Relaxed structures: amorphous Hf72Si28 oxynitride with 50% N

A learned potential made each cell by melting and quenching, and DFT then relaxed it at 0 K.

A cell of the glass, with its volume free (Hf29N32O32Si11), relaxed in r2SCAN+rVV10:
104
Lattice="10.7955 0 0 0 10.7955 0 0 0 10.7955" pbc="T T T"
N 8.042 10.744 0.035
Hf 10.392 4.273 0.114
O 5.045 10.715 0.13
Hf 5.546 7.371 0.475
O 10.037 8.182 0.515
O 6.042 2.217 0.554
O 3.365 3.302 0.805
O 2.141 0.662 0.912
O 8.785 2.735 0.891
O 2.043 8.008 1.103
Hf 5.14 4.1 1.204
Hf 3.225 9.838 1.229
O 7.299 7.976 1.281
Si 5.721 0.786 1.391
N 0.798 2.952 1.421
Hf 8.727 6.587 1.656
O 10.662 5.704 1.768
N 10.185 10.512 1.863
N 4.618 8.42 1.985
Hf 8.198 9.775 2.005
Si 2.291 3.429 2.099
O 5.148 5.807 2.317
Hf 0.27 8.611 2.263
O 4.437 0.586 2.378
N 7.012 0.68 2.511
Hf 0.921 0.959 2.501
Hf 7.757 2.618 2.598
Hf 3.177 6.907 2.626
N 2.318 4.994 2.743
N 8.12 4.91 2.754
N 5.75 3.248 3.044
Si 0.804 5.67 3.114
N 9.285 7.961 3.072
N 1.968 9.898 3.053
N 2.742 2.402 3.374
N 1.2 7.218 3.622
O 7.345 9.424 3.897
Hf 5.331 8.666 3.951
O 8.928 2.888 4.145
Si 9.145 4.495 4.099
Hf 6.316 5.23 4.122
Hf 4.61 1.777 4.163
O 0.026 4.643 4.16
O 0.582 1.477 4.495
N 6.466 7.147 4.641
N 3.637 7.56 4.555
Hf 1.862 8.869 4.799
Hf 8.419 7.782 4.944
Hf 1.858 3.266 5.134
N 4.934 10.451 5.066
N 10.712 9.474 5.161
N 8.433 5.464 5.291
Hf 7.13 0.027 5.393
Si 10.596 0.375 5.405
O 8.991 0.663 5.38
O 5.024 4.818 5.528
O 3.485 2.281 5.888
N 6.286 1.89 6.036
O 2.379 4.997 6.024
Hf 3.997 6.342 6.304
N 7.633 9.224 6.529
O 2.737 9.748 6.581
Si 4.418 9.872 6.615
O 9.63 7.506 6.677
O 0.757 3.116 6.777
O 4.955 8.318 6.794
Si 8.782 5.108 6.909
O 8.547 3.444 6.958
N 0.197 0.435 7.057
Hf 9.666 9.415 7.194
Si 7.337 2.339 7.257
O 10.319 5.314 7.487
Hf 4.426 2.139 7.71
O 2.621 6.651 7.899
Hf 6.745 7.883 7.947
Hf 1.443 4.839 7.994
O 5.286 6.184 7.979
N 4.974 10.748 7.978
O 8.362 1.271 8.119
Hf 10.353 2.127 8.09
N 7.883 5.941 8.11
Hf 1.708 10.445 8.378
O 6.34 2.632 8.568
O 3.838 4.092 8.586
N 2.834 1.428 8.693
N 0.391 8.785 8.771
Hf 9.915 6.957 8.943
O 8.611 8.669 8.929
Si 4.713 5.341 9.264
N 0.643 3.433 9.356
O 8.686 3.617 9.456
Si 4.763 9.869 9.451
Si 7.765 5.031 9.585
N 5.796 8.524 9.606
N 0.239 0.776 9.67
N 0.76 5.96 9.774
Hf 2.223 7.407 9.777
N 3.128 9.416 9.818
Hf 7.731 1.818 10.16
Hf 1.841 2.088 10.298
N 6.171 4.998 10.289
Hf 9.867 9.955 10.318
N 8.882 5.858 10.532
N 3.888 6.23 10.488

A cell of the glass, with its volume free (Hf27N30O31Si11), relaxed in r2SCAN+rVV10:
99
Lattice="10.7441 0 0 0 10.7441 0 0 0 10.7441" pbc="T T T"
Si 2.336 2.848 0.172
N 4.959 4.241 0.332
N 5.829 1.467 0.487
Hf 1.183 6.05 0.507
O 0.756 2.255 0.609
N 0.388 8.177 0.645
O 7.647 4.931 0.79
O 10.153 4.876 0.819
Hf 9.23 9.14 0.857
O 2.654 9.892 0.927
Si 10.322 1.177 1.013
Hf 4.344 8.451 0.98
Si 6.274 10.69 1.057
Hf 5.96 5.753 1.465
N 2.673 7.279 1.601
N 2.947 2.46 1.746
N 7.812 10.477 1.729
N 9.313 2.149 2.01
Hf 5.009 2.78 2.037
N 0.009 10.536 2.011
N 1.961 4.9 2.08
O 5.03 10.153 2.106
O 8.698 7.721 2.197
Hf 8.779 4.146 2.294
N 5.13 7.429 2.493
Hf 1.363 8.607 2.504
Hf 2.993 0.508 2.617
Si 8.147 1.01 2.838
Hf 1.02 3.299 2.782
N 6.595 1.68 3.072
N 5.074 4.65 3.07
Hf 3.226 6.07 3.103
O 10.311 4.713 3.352
O 7.24 5.965 3.364
N 3.027 9.388 3.647
Si 10.619 0.195 3.716
Si 8.197 7.34 3.699
N 1.259 1.302 3.831
N 4.153 1.641 3.942
O 8.13 3.514 4.023
O 1.621 7.027 4.114
Hf 5.083 8.632 4.154
N 8.99 0.411 4.262
O 0.378 9.475 4.339
Si 5.852 5.463 4.361
Si 5.736 1.364 4.464
N 7.212 8.426 4.526
O 9.444 6.884 4.64
O 1.498 3.96 4.684
O 4.749 6.604 4.811
Hf 0.315 5.724 4.891
O 5.809 10.566 5.143
Hf 2.584 2.204 5.301
Si 7.507 3.426 5.465
Hf 2.059 9.418 5.524
O 6.494 2.155 5.693
O 3.961 3.726 5.719
N 6.609 4.852 5.722
Hf 7.909 9.848 5.744
O 4.015 8.685 6.049
N 2.814 0.393 6.293
O 8.69 3.358 6.556
O 10.663 5.655 6.86
O 1.464 8.051 6.92
O 9.438 9.13 6.893
Hf 4.901 10.309 7.13
Si 3.383 4.045 7.156
N 2.083 2.931 7.391
O 2.696 5.521 7.457
N 6.703 9.435 7.524
Hf 6.463 5.197 7.705
Hf 3.293 7.545 7.689
O 8.539 1.166 7.897
Hf 9.758 7.285 7.89
O 4.872 1.295 8.013
Si 8.575 2.782 8.096
N 5.191 6.727 8.196
Hf 2.481 0.97 8.302
O 4.598 4.111 8.28
Hf 0.847 4.421 8.325
N 8.031 6.359 8.428
O 3.556 9.568 8.555
Hf 9.605 10.408 8.641
N 0.88 10.485 8.794
N 9.938 3.422 8.905
N 7.249 3.572 8.887
Hf 6.741 8.159 9.068
O 10.638 6.125 9.36
Hf 5.316 2.482 9.612
N 8.85 8.663 9.559
N 2.66 7.253 9.703
Hf 3.987 5.537 9.76
N 3.241 1.941 9.869
Hf 8.898 4.922 9.886
N 2.085 4.418 10.102
Hf 1.728 9.067 10.071
O 9.594 0.417 10.53
O 5.36 6.951 10.678
O 6.059 9.433 10.655

A cell of the glass, with its volume free (Hf27N30O29Si10), relaxed in r2SCAN+rVV10:
96
Lattice="10.6696 0 0 0 10.6696 0 0 0 10.6696" pbc="T T T"
O 4.729 1.843 0.171
N 7.373 1.299 0.316
N 7.521 3.937 0.314
Hf 0.395 9.826 0.294
Si 8.434 2.621 0.901
N 6.553 6.839 0.974
N 8.957 9.129 1.123
N 0.059 5.975 1.187
Hf 5.92 4.855 1.253
O 3.005 6.719 1.332
Hf 5.71 0.334 1.428
Hf 0.469 2.059 1.365
Hf 8.844 7.126 1.442
Hf 3.285 8.935 1.509
O 1.179 8.613 1.75
N 10.49 0.276 2.055
O 5.263 9.128 2.222
Si 8.892 10.249 2.45
N 9.017 2.486 2.474
O 2.688 10.547 2.525
O 6.368 3.613 2.706
N 7.376 0.238 2.777
Si 0.415 5.87 2.841
O 1.577 2.83 2.876
O 5.092 1.361 3.021
O 4.801 5.889 2.965
Si 3.243 6.445 2.956
Hf 6.064 7.526 3.131
N 7.929 6.871 3.253
O 10.107 4.71 3.463
Hf 0.857 9.54 3.546
N 2.022 5.401 3.555
Hf 7.043 2.056 3.732
N 0.024 7.281 3.71
N 3.141 7.97 3.728
Hf 3.327 1.198 3.989
O 9.466 9.699 3.952
Si 2.061 3.788 4.178
Hf 10.012 2.732 4.254
O 1.327 0.736 4.59
Hf 8.897 5.863 4.796
N 3.431 3.108 4.855
O 8.395 3.8 5.083
O 5.806 8.002 5.116
O 8.852 1.369 5.243
O 0.879 3.487 5.26
Hf 1.206 7.086 5.409
N 3.899 0.119 5.613
Hf 3.983 8.642 5.56
O 6.348 1.991 5.706
N 0.802 9.083 5.717
Hf 9.399 10.085 5.993
N 10.443 5.941 6.189
O 7.557 6.334 6.179
O 7.401 9.887 6.39
Hf 1.705 0.084 6.599
N 3.026 7.234 6.654
Hf 5.723 0.466 6.862
Hf 8.028 2.786 6.89
Hf 3.385 3.178 6.909
Hf 6.911 7.936 7.02
N 10.473 0.589 7.203
N 1.965 4.64 7.395
N 4.496 4.845 7.411
Si 0.278 4.898 7.417
O 5.187 9.131 7.37
Si 3.122 5.86 7.641
O 8.984 8.253 7.661
N 9.892 3.513 7.782
O 2.074 1.909 7.933
O 4.68 1.877 8.124
N 7.279 1.254 8.237
N 2.84 10.042 8.178
N 7.133 4.112 8.256
Si 5.729 5.126 8.505
N 5.91 6.82 8.682
Hf 0.182 1.812 8.783
Si 9.647 7.287 8.828
N 10.659 5.871 8.851
Hf 3.884 8.562 8.97
O 2.995 6.52 9.174
Hf 8.967 4.529 9.51
O 9.874 0.173 9.64
Hf 3.318 0.854 9.57
Hf 6.222 2.554 9.641
O 6.935 8.896 9.598
Hf 7.983 10.567 9.645
O 10.643 8.192 9.75
N 8.44 6.649 9.877
O 5.185 4.492 10.011
Si 6.853 7.304 10.027
O 2.261 8.654 10.365
N 1.487 1.076 10.541
N 9.858 2.832 10.532
Hf 1.379 6.794 10.486
N 4.413 9.911 10.538

A cell of the glass, with its volume free (Hf27N30O31Si11), relaxed in r2SCAN+rVV10:
99
Lattice="10.7758 0 0 0 10.7758 0 0 0 10.7758" pbc="T T T"
Hf 9.85 2.763 0.167
O 8.282 10.065 0.439
N 10.579 0.829 0.469
N 2.558 2.015 0.474
O 9.351 4.883 0.462
O 5.14 3.294 0.662
Hf 6.265 9.845 0.804
Hf 0.784 5.309 0.912
Hf 7.851 6.11 0.994
N 5.037 0.745 1.241
O 2.28 9.96 1.286
N 8.235 2.366 1.405
O 6.814 7.839 1.533
Hf 3.919 4.572 1.703
N 1.054 7.047 1.859
Hf 9.294 0.352 1.98
Hf 3.114 0.881 1.985
Hf 6.31 2.242 2.039
O 10.662 3.659 1.956
Hf 2.739 8.152 2.157
O 4.781 9.009 2.242
N 6.774 4.788 2.313
N 4.231 6.518 2.301
O 7.259 0.002 2.632
O 2.125 4.326 2.562
Si 5.534 7.561 2.558
N 9.024 6.313 2.846
Hf 8.72 3.931 2.861
N 10.069 9.609 3.167
O 4.548 3.017 3.261
Hf 10.638 7.594 3.522
N 10.017 1.553 3.559
Hf 0.777 3.082 3.689
N 2.095 1.425 3.809
O 2.081 8.756 3.919
N 7.261 2.695 4.024
N 6.487 7.522 4.024
Hf 7.733 9.52 4.107
Si 8.02 6.668 4.206
Hf 6.121 4.374 4.282
Hf 0.459 0.099 4.501
O 9.847 3.874 4.654
Hf 3.543 2.708 5.016
N 8.901 7.893 4.997
N 7.696 5.306 5.117
N 0.748 6.52 5.144
N 5.948 9.733 5.136
Hf 8.765 1.929 5.242
O 1.844 3.864 5.345
O 8.799 10.596 5.478
Si 5.762 8.075 5.61
N 4.576 4.368 5.72
N 4.278 7.286 5.746
O 4.248 1.102 5.846
Hf 2.238 7.957 5.822
O 0.456 9.332 5.917
O 0.107 1.567 6.015
Si 1.264 5.242 6.103
Si 5.461 0.114 6.26
O 6.727 1.169 6.581
Si 4.173 5.77 6.608
Hf 8.971 5.024 6.657
Hf 9.441 8.914 6.65
O 6.79 7.649 6.815
N 8.748 3.051 7.028
O 0.159 4.555 7.106
N 2.466 5.971 7.075
O 2.627 9.213 7.278
N 5.162 9.922 7.634
Hf 10.676 2.485 7.848
O 9.625 7.182 7.871
O 7.501 5.343 8.068
Hf 7.261 2.13 8.241
N 4.763 5.811 8.233
N 8.113 9.639 8.205
Si 3.685 9.509 8.474
O 0.396 0.686 8.596
Si 6.471 10.018 8.735
Hf 7.351 7.468 8.762
O 3.282 2.937 8.909
O 5.955 3.397 8.948
Si 6.069 5.012 8.882
Hf 2.857 6.282 9.131
O 9.041 1.905 9.23
Si 10.319 7.52 9.434
O 3.376 8.135 9.444
N 3.376 0.052 9.465
N 6.418 0.747 9.537
N 0.089 9.095 9.585
Hf 9.4 10.559 9.641
N 0.609 3.432 9.67
O 0.721 6.428 9.764
N 6.154 8.738 9.816
Hf 4.536 1.714 10.063
Si 2.227 3.277 10.089
O 6.502 5.858 10.218
O 8.877 7.296 10.234
Hf 1.475 10.665 10.175
N 2.706 4.886 10.745

A cell of the glass, with its volume free (Hf27N30O29Si10), relaxed in r2SCAN+rVV10:
96
Lattice="10.6504 0 0 0 10.6504 0 0 0 10.6504" pbc="T T T"
Hf 1.188 9.474 0.031
O 4.384 5.479 0.115
O 9.235 5.522 0.126
O 2.77 8.239 0.065
O 3.213 3.442 0.399
O 1.507 5.422 0.448
O 2.865 0.255 0.467
O 7.737 8.834 0.462
N 5.235 9.33 0.995
N 5.21 1.78 1.062
O 8.312 0.7 1.199
Hf 8.875 7.254 1.152
O 6.555 4.07 1.413
Hf 10.586 4.604 1.576
Hf 10.152 1.506 1.74
Hf 3.133 5.226 1.839
N 6.988 6.785 1.811
Hf 3.277 1.975 1.91
N 4.017 7.135 1.987
N 1.137 9.237 2.019
Hf 3.323 9.258 2.136
Hf 6.985 2.085 2.181
O 8.993 3.148 2.234
O 1.068 2.727 2.288
Hf 6.961 9.44 2.314
N 9.465 5.907 2.724
Si 5.55 6.97 2.67
O 9.145 8.73 2.781
O 1.397 5.231 2.934
N 3.682 0.415 3.094
Hf 7.476 4.996 3.074
N 3.515 3.655 3.219
Si 10.644 9.358 3.259
N 6.88 0.446 3.423
N 10.386 0.418 3.49
O 5.878 8.319 3.643
N 5.528 5.795 3.866
N 6.637 3.138 4.063
O 3.29 8.791 4.132
Hf 1.641 3.696 4.292
N 0.553 8.334 4.586
Hf 9.98 6.585 4.675
Hf 4.872 4.005 4.822
Si 0.147 1.222 4.917
O 1.772 1.415 5.032
O 8.134 5.671 4.974
Hf 3.539 0.236 5.056
Si 2.158 8.206 5.136
Hf 6.426 1.284 5.201
O 10.487 2.838 5.191
N 0.624 5.272 5.443
Hf 5.122 7.371 5.425
N 4.565 2.032 5.704
N 3.002 6.881 5.75
N 5.321 10.054 5.822
O 9.974 0.445 6.06
N 2.764 4.05 6.087
O 2.467 9.387 6.284
N 5.552 5.387 6.41
Si 2.076 5.635 6.386
O 9.403 7.221 6.7
Hf 7.654 6.056 6.874
N 6.576 7.78 6.886
N 7.399 1.181 7.126
Hf 0.234 3.864 7.126
Si 9.093 0.801 7.377
Hf 3.512 2.45 7.48
Hf 6.191 9.622 7.521
O 2.706 0.662 7.65
O 9.134 4.726 7.684
N 1.342 5.678 7.934
Si 2.899 9.721 7.868
Si 5.2 5.478 8.055
Hf 10.331 8.311 8.134
N 9.076 9.914 8.121
N 9.808 2.148 8.198
O 4.323 4.149 8.549
O 1.5 9.144 8.533
O 4.194 6.625 8.608
Si 6.646 1.616 8.655
N 1.599 3.039 8.7
N 4.367 9.377 8.681
N 4.977 1.754 8.808
O 6.72 5.413 8.779
O 6.822 0.087 9.428
Hf 2.495 4.896 9.442
Si 0.328 2.101 9.461
Hf 8.643 4.075 9.502
N 7.229 2.754 9.728
N 10.075 8.381 10.159
Hf 8.773 10.182 10.161
Hf 4.738 0.196 10.319
N 0.117 0.683 10.461
Hf 5.328 3.502 10.522
Hf 4.548 7.583 10.483
O 10.273 3.193 10.565

A cell of the glass, with its volume free (Hf27N30O31Si11), relaxed in r2SCAN+rVV10:
99
Lattice="10.8088 0 0 0 10.8088 0 0 0 10.8088" pbc="T T T"
N 6.893 10.589 0.009
Hf 6.593 1.927 0.201
Hf 10.547 2.175 0.616
Hf 2.679 5.405 0.596
O 10.684 0.081 0.761
Hf 3.408 2.259 0.831
N 5.26 3.411 0.97
Si 8.294 5.157 1.219
Si 0.091 6.832 1.184
N 10.521 8.503 1.253
Hf 5.222 7.398 1.381
N 4.864 9.534 1.394
O 8.77 3.579 1.554
N 9.497 6.169 1.814
O 2.104 3.543 1.999
O 1.447 6.495 2.061
Hf 6.923 10.137 2.052
Si 5.352 4.563 2.215
N 6.85 5.455 2.159
N 4.08 5.748 2.167
O 7.029 1.534 2.261
O 7.054 8.138 2.367
O 4.03 1.341 2.658
N 10.6 1.762 2.789
Hf 10.796 10.349 2.75
O 1.906 10.443 2.831
Hf 9.019 7.886 2.912
Hf 3.778 10.09 3.153
Hf 8.704 2.41 3.346
N 8.664 10.067 3.363
Hf 1.329 2.879 3.749
Hf 2.487 6.673 3.748
Hf 5.596 1.79 3.907
N 5.438 3.904 3.867
O 0.007 8.517 3.873
O 5.905 10.457 3.857
N 3.804 8.156 3.968
O 0.727 4.606 4.323
Hf 7.406 5.534 4.266
N 8.505 3.959 4.671
N 8.928 6.829 4.676
N 7.511 1.531 4.8
O 3.392 5.334 4.877
O 2.713 2.281 5.135
Hf 7.679 10.372 5.136
O 3.617 10.587 5.225
Si 4.835 4.683 5.284
O 10.565 2.391 5.485
O 1.502 6.954 5.556
Hf 10.343 7.887 5.745
O 0.25 10.638 5.693
N 6.08 5.682 5.82
O 5.293 1.969 5.925
Hf 10.128 4.523 5.869
Hf 4.181 8.693 5.959
O 6.271 8.916 6.042
Si 3.763 2.467 6.388
Si 10.316 1.1 6.495
O 8.73 8.935 6.518
Hf 2.174 0.191 6.631
Hf 7.527 2.54 6.679
N 4.166 4.067 6.796
Hf 2.543 5.705 6.854
N 8.721 0.847 7.034
O 10.147 6.333 7.051
N 4.203 7.043 7.311
Si 7.306 8.589 7.338
N 2.629 9.245 7.267
N 8.933 3.838 7.428
N 1.128 4.284 7.433
Si 5.705 6.222 7.421
O 0.566 1.219 7.761
N 3.232 1.743 7.79
N 7.114 7.084 8.021
O 6.972 9.828 8.272
O 1.743 6.668 8.448
Hf 0.108 5.493 8.748
N 6.759 2.427 8.792
N 5.741 5.178 8.793
Hf 1.569 2.719 8.873
Hf 4.79 3.355 8.881
Hf 2.968 8.257 9.061
Hf 8.35 0.112 9.155
Hf 8.635 3.502 9.363
Si 6.909 6.212 9.535
O 4.553 9.362 9.48
O 9.747 9.577 9.518
N 10.689 3.641 9.859
N 3.086 3.849 10.015
O 1.507 9.175 10.089
N 8.164 5.312 10.294
N 8.789 1.704 10.449
N 4.677 1.138 10.524
Si 5.162 10.303 10.612
O 1.615 1.699 10.69
O 0.704 6.152 10.65
O 6.359 7.234 10.651
Si 0.056 9.491 10.7
O 3.6 7.04 10.751
